Relaxed crystal structures

ReP2H8I6 (Fm-3m), relaxed in r2SCAN+rVV10:
{"group": "Fm-3m", "cell": {"a": 11.533}, "sites": [["Re", "4a", 0, 0, 0], ["P", "8c", 0.25, 0.25, 0.25], ["H", "32f", 0.3202, 0.3202, 0.3202], ["I", "24e", 0.2375, 0, 0]]}

K2ReI6 (Fm-3m), relaxed in r2SCAN+rVV10:
{"group": "Fm-3m", "cell": {"a": 11.189}, "sites": [["Re", "4a", 0, 0, 0], ["K", "8c", 0.25, 0.25, 0.25], ["I", "24e", 0.2435, 0, 0]]}

LiReMn2H6 (R-3), relaxed in r2SCAN+rVV10:
{"group": "R-3", "cell": {"a": 4.826, "c": 11.672}, "sites": [["Re", "3a", 0, 0, 0], ["Li", "3b", 0, 0, 0.5], ["Mn", "6c", 0, 0, 0.2481], ["H", "18f", 0.263, 0.3242, 0.0828]]}
